Relaxed structures: Cmcm AgCuS(010) on P-4m2 AlInP2(001) [zincblende (100)]

2 cells of AgCuS(010) on 4 of AlInP2(001), with [001] along [010]; the film is strained by +1.7% and −1.4% in the plane and −0.4% along its normal. The learned potential PET-MAD placed the film on the substrate, for up to three pairs of terminations. DFT then relaxed up to 6 Å on each side of the interface, with the rest of the substrate held and the rest of the film rigid, and the same atoms of each slab alone.

The interface (28 Ag, 16 Al, 28 Cu, 16 In, 32 P and 28 S atoms), relaxed in r2SCAN+rVV10:
148
Lattice="0 7.9992 0 -7.9992 0 0 0 0 60.48" pbc="T T F"
In -0.004 0.006 7.746
In -4.003 4.006 7.746
P -4.001 1.654 8.047
P -0.002 2.36 8.047
P -0.002 5.654 8.047
P -4.002 6.36 8.047
Al -6.001 2.001 9.408
Al -2.003 1.999 9.406
Al -6.002 5.999 9.406
Al -2.001 6 9.408
P -6.015 0.001 10.726
P -5.98 3.999 10.727
P -2.015 4.001 10.726
P -1.981 7.998 10.727
In -4 0 12.271
In 0 0 12.271
In -4 4 12.271
In 0 4 12.271
P -4 2 13.821
P 0 2 13.821
P -4 5.999 13.821
P 0 5.999 13.821
Al -5.999 2 15.115
Al -2 2 15.115
Al -5.999 5.999 15.115
Al -2 5.999 15.115
P -5.999 0 16.409
P -2 0 16.409
P -5.999 4 16.409
P -2 4 16.409
In -4 0 17.959
In 0 0 17.959
In -4 4 17.959
In 0 4 17.959
P -4 2 19.508
P 0 2 19.508
P -4 5.999 19.508
P 0 5.999 19.508
Al -5.999 2 20.803
Al -2 2 20.803
Al -5.999 5.999 20.803
Al -2 5.999 20.803
P -5.999 0 22.097
P -2 0 22.097
P -5.999 4 22.097
P -2 4 22.097
In -4 0.033 23.628
In 0 3.963 23.627
In 0 0.01 23.666
In -4 3.994 23.668
P -4 6.043 25.146
P -0.001 5.956 25.137
P -4.001 1.983 25.249
P -0.001 2.017 25.252
Al -6.005 5.997 26.428
Al -1.996 6.001 26.429
Al -5.999 1.997 26.581
Al -2.003 2 26.583
P -5.703 4.089 27.824
P -2.297 4.094 27.827
P -6.299 7.905 27.828
P -1.698 7.91 27.829
In 0.001 4.058 28.567
In -3.998 7.917 28.563
Ag -3.996 4.281 29.712
Ag -7.992 7.822 29.722
S -4.013 1.641 30.371
S -0.012 2.435 30.457
Cu -6.015 1.937 31.099
Cu -2.017 1.973 31.099
Ag -4.05 7.784 32.005
Ag -0.048 4.254 32.131
S -4.066 5.247 32.257
S -0.067 6.817 32.28
Cu -6.061 6.041 32.582
Cu -2.066 6.021 32.583
S -6.016 2.003 33.344
S -2.024 2.012 33.343
Cu -0.02 1.971 34.297
Cu -4.02 2.071 34.303
Ag -1.8 4.049 34.622
Ag -6.239 4.053 34.609
Ag -5.776 7.979 34.634
Ag -2.26 7.977 34.624
Cu -4.008 5.815 34.679
Cu -0.007 6.21 34.668
S -6.013 6.012 36
S -2.013 6.012 36
S -4.013 2.013 36.573
S -0.013 2.013 36.573
Cu -6.013 2.013 37.633
Cu -2.013 2.013 37.633
Ag -4.014 0.013 37.96
Ag -0.014 0.013 37.96
Ag -4.014 4.013 37.96
Ag -0.014 4.013 37.96
Cu -6.013 6.013 38.287
Cu -2.014 6.013 38.287
S -4.013 6.012 39.346
S -0.013 6.012 39.346
S -6.013 2.013 39.919
S -2.013 2.013 39.919
Cu -4.013 2.013 40.979
Cu -0.013 2.013 40.979
Ag -6.013 0.013 41.306
Ag -2.014 0.013 41.306
Ag -6.013 4.013 41.306
Ag -2.014 4.013 41.306
Cu -4.013 6.013 41.633
Cu -0.014 6.013 41.633
S -6.013 6.012 42.692
S -2.013 6.012 42.692
S -4.013 2.013 43.265
S -0.013 2.013 43.265
Cu -6.013 2.013 44.324
Cu -2.013 2.013 44.324
Ag -4.014 0.013 44.651
Ag -0.014 0.013 44.651
Ag -4.014 4.013 44.652
Ag -0.014 4.013 44.652
Cu -6.013 6.013 44.978
Cu -2.014 6.013 44.978
S -4.013 6.012 46.038
S -0.013 6.012 46.038
S -6.013 2.013 46.611
S -2.013 2.013 46.611
Cu -4.014 2.007 47.655
Cu -0.015 2.007 47.655
Ag -6.013 7.973 47.938
Ag -2.014 7.973 47.938
Ag -6.01 4.04 47.957
Ag -2.011 4.04 47.957
Cu -4.009 6.006 48.34
Cu -0.01 6.006 48.34
S -6.009 6.012 49.384
S -2.009 6.012 49.384
S -4.008 2.014 50
S -0.008 2.014 50
Cu -6.008 1.992 50.704
Cu -2.008 1.992 50.704
Ag -4.005 4.077 51.308
Ag -0.005 4.077 51.308
Ag -4.008 7.939 51.302
Ag -0.009 7.939 51.302
Cu -6.005 6.008 51.76
Cu -2.005 6.008 51.76
S -4.005 6.011 52.763
S -0.005 6.011 52.763

The strained slab of Cmcm AgCuS(010) alone (28 Ag, 28 Cu and 28 S atoms), relaxed in r2SCAN+rVV10:
84
Lattice="0 7.9992 0 -7.9992 0 0 0 0 36" pbc="T T F"
S -4.023 1.827 6.57
S -0.039 1.83 6.57
Cu -6.031 1.788 7.498
Cu -2.031 2.033 7.531
Ag -7.797 3.855 7.89
Ag -4.268 3.853 7.889
Ag -3.895 7.946 8.085
Ag -0.165 7.949 8.085
Cu -6.035 5.672 9.168
S -3.863 5.846 9.266
S -0.208 5.848 9.265
Cu -2.035 4.389 9.353
S -6.022 1.964 9.912
S -2.024 2.134 9.937
Cu -4.032 1.961 10.943
Cu -0.013 1.953 10.939
Ag -2.027 7.948 11.141
Ag -6.017 7.908 11.169
Ag -6.027 3.912 11.426
Cu -4.015 5.92 11.573
Cu -0.02 5.925 11.568
Ag -2.005 3.704 11.975
S -6.019 6.019 12.694
S -2.019 6.019 12.694
S -4.019 2.019 13.267
S -0.019 2.019 13.267
Cu -6.019 2.019 14.326
Cu -2.019 2.019 14.326
Ag -4.02 0.02 14.653
Ag -0.02 0.02 14.653
Ag -4.02 4.019 14.653
Ag -0.02 4.019 14.653
Cu -6.019 6.019 14.98
Cu -2.02 6.019 14.98
S -4.019 6.019 16.04
S -0.019 6.019 16.04
S -6.019 2.019 16.613
S -2.019 2.019 16.613
Cu -4.019 2.019 17.672
Cu -0.019 2.019 17.672
Ag -6.019 0.02 17.999
Ag -2.02 0.02 17.999
Ag -6.019 4.019 17.999
Ag -2.02 4.019 17.999
Cu -4.019 6.019 18.326
Cu -0.02 6.019 18.326
S -6.019 6.019 19.386
S -2.019 6.019 19.386
S -4.019 2.019 19.959
S -0.019 2.019 19.959
Cu -6.019 2.019 21.018
Cu -2.019 2.019 21.018
Ag -4.02 0.02 21.345
Ag -0.02 0.02 21.345
Ag -4.02 4.019 21.345
Ag -0.02 4.019 21.345
Cu -6.019 6.019 21.672
Cu -2.02 6.019 21.672
S -4.019 6.019 22.731
S -0.019 6.019 22.731
S -6.019 2.019 23.304
S -2.019 2.019 23.304
Cu -4.02 2.014 24.349
Cu -0.021 2.014 24.349
Ag -6.019 7.98 24.631
Ag -2.02 7.98 24.631
Ag -6.016 4.046 24.651
Ag -2.017 4.046 24.651
Cu -4.015 6.013 25.034
Cu -0.016 6.013 25.034
S -6.015 6.019 26.078
S -2.015 6.019 26.078
S -4.013 2.02 26.694
S -0.014 2.02 26.694
Cu -6.014 1.999 27.397
Cu -2.014 1.999 27.397
Ag -4.011 4.083 28.002
Ag -0.011 4.083 28.002
Ag -4.014 7.945 27.996
Ag -0.015 7.945 27.996
Cu -6.011 6.015 28.453
Cu -2.011 6.015 28.453
S -4.011 6.017 29.456
S -0.011 6.017 29.456
